Relaxed surfaces of TiMnGeO5 (Pnnm)

Miller indices refer to the conventional cell with roughly a = 8.3 Å, b = 8.4 Å, c = 6.1 Å. A slab's termination, or an adsorbate's site, needn't be the most stable one. Unless it was free, the lattice is the bulk crystal's, which may come from another functional.

A (101) slab (24 Ge, 24 Mn, 120 O and 24 Ti atoms), relaxed in r2SCAN+U with the first 72 atoms held:
192
Lattice="13.4176 0 0 -2.584 13.1664 0 0 0 28.733" pbc="T T F"
O 6.944 3.926 11.612
O 1.609 5.596 11.612
O -1.057 10.51 11.612
O 7.026 12.18 11.612
O 3.814 0.981 12.235
O 11.897 2.651 12.235
O 9.231 7.564 12.235
O 3.896 9.235 12.235
O 1.518 2.763 12.34
O 9.707 4.562 12.34
O 6.935 9.346 12.34
O 1.706 11.145 12.34
Ti 3.418 2.708 13.216
Ti 10.126 2.708 13.216
Ge -0.06 2.811 13.223
Ge 9.355 6.1 13.223
Ti 2.126 9.291 13.216
Ti 8.834 9.291 13.216
Ge 5.357 9.395 13.223
Ge 1.355 12.684 13.223
Mn 6.786 4 13.683
Mn 1.507 5.737 13.683
Mn -1.214 10.583 13.683
Mn 6.924 12.32 13.683
O 0.005 4.371 13.889
O 7.837 5.737 13.889
O 5.422 10.954 13.889
O -0.164 12.32 13.889
O 10.492 1.024 13.986
O 5.141 2.674 13.986
O 2.491 7.607 13.986
O 10.558 9.257 13.986
O 8.365 2.757 14.213
O 3.03 4.427 14.213
O 0.364 9.34 14.213
O 8.447 11.011 14.213
O -0.272 1.624 14.52
O 10.479 6.537 14.52
O 5.145 8.207 14.52
O 2.479 13.121 14.52
O 2.952 1.708 14.747
O 11.018 3.358 14.747
O 8.369 8.291 14.747
O 3.017 9.941 14.747
O 8.088 0.01 14.844
O 5.672 5.228 14.844
O 0.087 6.593 14.844
O 11.089 11.811 14.844
Mn 1.306 0.382 15.05
Mn 12.002 5.228 15.05
Mn 6.723 6.965 15.05
Mn 4.002 11.811 15.05
Ge 8.152 1.57 15.51
Ti 4.675 1.673 15.517
Ti 11.384 1.673 15.517
Ge 4.154 4.864 15.51
Ge 0.152 8.153 15.51
Ti 3.383 8.257 15.517
Ti 10.092 8.257 15.517
Ge 9.571 11.447 15.51
O 6.575 1.619 16.393
O 3.802 6.403 16.393
O -1.426 8.202 16.393
O 9.219 12.986 16.393
O 9.613 1.73 16.498
O 4.278 3.4 16.498
O 1.612 8.313 16.498
O 9.695 9.983 16.498
O 1.149 0.455 17.121
O 11.9 5.368 17.121
O 6.566 7.038 17.121
O 3.899 11.951 17.121
O 1.233 3.273 7.382
O 9.153 4.745 7.383
O 6.65 9.856 7.382
O 1.152 11.329 7.383
O 1.877 0.231 7.646
O 12.262 4.7 7.646
O 7.294 6.814 7.646
O 4.261 11.283 7.646
Ge 1.281 1.756 8.284
Ge 10.651 4.987 8.287
Ge 6.698 8.339 8.284
Ge 2.65 11.57 8.287
Ti 0.553 4.695 8.376
Ti 7.627 5.138 8.377
Ti 5.97 11.278 8.376
Ti -0.374 11.722 8.377
O 5.282 0.077 8.703
O 13.064 1.388 8.692
O 10.699 6.66 8.703
O 5.063 7.972 8.692
Mn 6.861 1.331 8.903
Mn 4.14 6.18 8.899
Mn -1.14 7.914 8.903
Mn 9.557 12.763 8.899
O 7.815 3.215 9.143
O 2.477 4.878 9.143
O -0.186 9.798 9.143
O 7.894 11.462 9.143
O 8.428 0.067 9.219
O 5.684 4.89 9.22
O 0.427 6.651 9.219
O 11.1 11.473 9.22
O 2.327 2.154 9.685
O 10.461 3.881 9.684
O 7.744 8.737 9.685
O 2.46 10.464 9.684
O 0.261 3.866 9.935
O 8.385 5.583 9.935
O 5.678 10.449 9.935
O 0.384 12.166 9.935
O 5.456 2.148 10.044
O 10.873 8.731 10.044
O 11.078 0.812 10.054
Mn 3.906 0.855 10.13
Mn 12.041 2.585 10.129
O 3.077 7.395 10.054
Mn 9.323 7.439 10.13
Mn 4.04 9.168 10.129
Ge 9.506 0.436 10.587
Ge 5.527 3.759 10.587
Ti 8.722 3.77 10.625
Ti 2.106 3.881 10.625
Ge 1.505 7.019 10.587
Ge 10.944 10.342 10.587
Ti 0.722 10.353 10.625
Ti 7.522 10.465 10.625
O 9.127 1.983 11.474
O 3.936 3.829 11.475
O 1.126 8.566 11.474
O 9.353 10.413 11.475
O 4.156 0.552 17.258
O 12.383 2.399 17.259
O 9.573 7.135 17.258
O 4.383 8.982 17.259
Ti 5.987 0.5 18.108
Ge 2.566 0.623 18.146
Ti 12.788 0.612 18.108
Ge 12.004 3.945 18.146
Ti 11.404 7.083 18.108
Ti 4.787 7.195 18.108
Ge 7.983 7.206 18.146
Ge 4.004 10.528 18.146
Mn 9.469 1.797 18.604
Mn 4.186 3.526 18.603
Mn 1.468 8.38 18.604
Mn 9.603 10.109 18.603
O 2.637 2.234 18.689
O 10.433 3.57 18.679
O 8.053 8.817 18.689
O 2.432 10.153 18.679
O 7.831 0.516 18.798
O 5.125 5.381 18.798
O -0.169 7.099 18.798
O 10.541 11.965 18.798
O 11.05 0.5 19.049
O 5.766 2.228 19.048
O 3.049 7.084 19.049
O 11.182 8.811 19.048
O -0.335 4.314 19.514
O 7.826 6.075 19.513
O 5.081 10.897 19.514
O -0.175 12.658 19.513
O 0.277 1.167 19.59
O 11.033 6.086 19.59
O 5.694 7.75 19.59
O 3.032 12.669 19.59
Mn 1.232 3.051 19.83
Mn 9.37 4.785 19.834
Mn 6.649 9.634 19.83
Mn 1.369 11.368 19.834
O 8.447 2.993 20.041
O 2.811 4.305 20.03
O 0.446 9.576 20.041
O 8.227 10.888 20.03
Ge 6.811 2.626 20.449
Ti 5.882 5.826 20.356
Ge 2.858 5.978 20.446
Ti -0.461 6.27 20.357
Ge -1.19 9.209 20.449
Ti -2.118 12.41 20.356
Ge 8.275 12.561 20.446
Ti 4.955 12.853 20.357
O 6.216 4.15 21.087
O 1.248 6.265 21.087
O -1.785 10.734 21.087
O 6.664 12.848 21.087
O 6.86 1.109 21.351
O 4.356 6.219 21.35
O -1.141 7.692 21.351
O 9.773 12.802 21.35

A (110) slab (16 Ge, 16 Mn, 80 O and 16 Ti atoms), relaxed in r2SCAN+U with the first 36 atoms held:
128
Lattice="11.9689 0 0 5.9845 12.0091 0 0 0 26.6363" pbc="T T F"
O 5.984 11.715 11.536
O 11.969 11.715 11.536
O 8.977 11.689 11.647
O 14.961 11.689 11.647
Mn 2.992 2.943 11.685
Mn 8.977 2.943 11.685
O 5.984 9.029 12.109
O 11.969 9.029 12.109
O 4.392 6.443 12.293
O 7.577 6.443 12.293
O 10.376 6.443 12.293
O 13.562 6.443 12.293
Ge 2.992 5.884 13.223
Ge 8.977 5.884 13.223
O 2.992 4.188 13.282
O 8.977 4.188 13.282
Mn 5.984 7.35 13.27
Mn 11.969 7.35 13.27
Ge 2.992 0.073 13.413
Ge 8.977 0.073 13.413
O 2.992 1.769 13.354
O 8.977 1.769 13.354
Mn 5.984 10.616 13.367
Mn 11.969 10.616 13.367
O 7.577 11.523 14.343
O 10.376 11.523 14.343
O 13.562 11.523 14.343
O 16.361 11.523 14.343
O 5.984 8.937 14.527
O 11.969 8.937 14.527
Mn 2.992 3.014 14.951
Mn 8.977 3.014 14.951
O 8.977 6.277 14.989
O 14.961 6.277 14.989
O 5.984 6.251 15.1
O 11.969 6.251 15.1
O 8.975 8.421 7.208
O 14.959 8.421 7.208
Mn 5.983 4.871 7.824
Mn 11.967 4.871 7.824
O 5.994 2.974 8.023
O 11.978 2.974 8.023
Ge 8.976 6.995 8.113
Ge 14.96 6.995 8.113
O 4.389 5.951 8.286
O 7.576 5.953 8.287
O 10.374 5.951 8.286
O 13.561 5.953 8.287
Mn 8.969 9.934 8.494
Mn 14.954 9.934 8.494
O 5.985 0.405 9.097
O 11.969 0.405 9.097
O 8.976 11.923 9.136
O 14.96 11.924 9.136
Ge 5.988 2.218 9.533
Ge 11.972 2.218 9.533
O 7.348 10.031 9.784
O 10.601 10.029 9.777
O 13.332 10.032 9.784
O 16.585 10.029 9.777
O 8.977 7.335 9.922
O 14.961 7.335 9.922
O 5.982 7.384 10.062
O 11.967 7.384 10.062
O 5.983 4.883 10.259
O 11.968 4.883 10.259
Ti 7.452 11.953 10.311
Ti 10.484 11.959 10.286
Ti 13.436 11.953 10.312
Ti 16.469 11.959 10.286
Ti 4.475 6.016 10.37
Ti 7.494 6.015 10.37
Ti 10.459 6.016 10.37
Ti 13.478 6.015 10.37
Ge 5.98 9.124 10.413
Ge 11.965 9.124 10.413
O 1.462 1.955 10.52
O 4.522 1.956 10.512
O 7.446 1.955 10.52
O 10.506 1.956 10.512
O 2.991 4.856 10.572
O 8.975 4.856 10.572
O 2.994 1.101 16.064
O 8.978 1.101 16.064
O 4.522 4.002 16.116
O 7.447 4.001 16.124
O 10.507 4.002 16.116
O 13.432 4.001 16.124
Ge 5.988 8.842 16.223
Ge 11.973 8.842 16.223
Ti 4.517 6.013 16.325
Ti 7.469 6.007 16.35
Ti 10.502 6.013 16.325
Ti 13.454 6.007 16.35
Ti 7.494 11.95 16.266
Ti 13.478 11.95 16.266
Ti 10.459 11.951 16.267
Ti 16.444 11.951 16.267
O 5.985 1.074 16.378
O 11.97 1.074 16.378
O 5.986 10.582 16.574
O 11.971 10.582 16.574
O 8.976 10.631 16.715
O 14.961 10.631 16.715
O 4.621 7.935 16.852
O 7.353 7.937 16.859
O 10.605 7.934 16.852
O 13.337 7.937 16.859
Ge 5.981 3.739 17.103
Ge 11.966 3.739 17.103
O 5.984 5.552 17.539
O 11.969 5.552 17.539
O 8.977 6.042 17.5
O 14.962 6.043 17.5
Mn 8.984 8.032 18.143
Mn 14.968 8.032 18.143
O 4.392 0.004 18.349
O 10.377 0.004 18.349
O 1.595 0.006 18.35
O 7.58 0.006 18.35
Ge 8.978 10.971 18.523
Ge 14.962 10.971 18.523
O 5.975 2.983 18.613
O 11.959 2.983 18.613
Mn 5.986 1.086 18.812
Mn 11.97 1.086 18.813
O 8.979 9.545 19.428
O 14.963 9.545 19.428
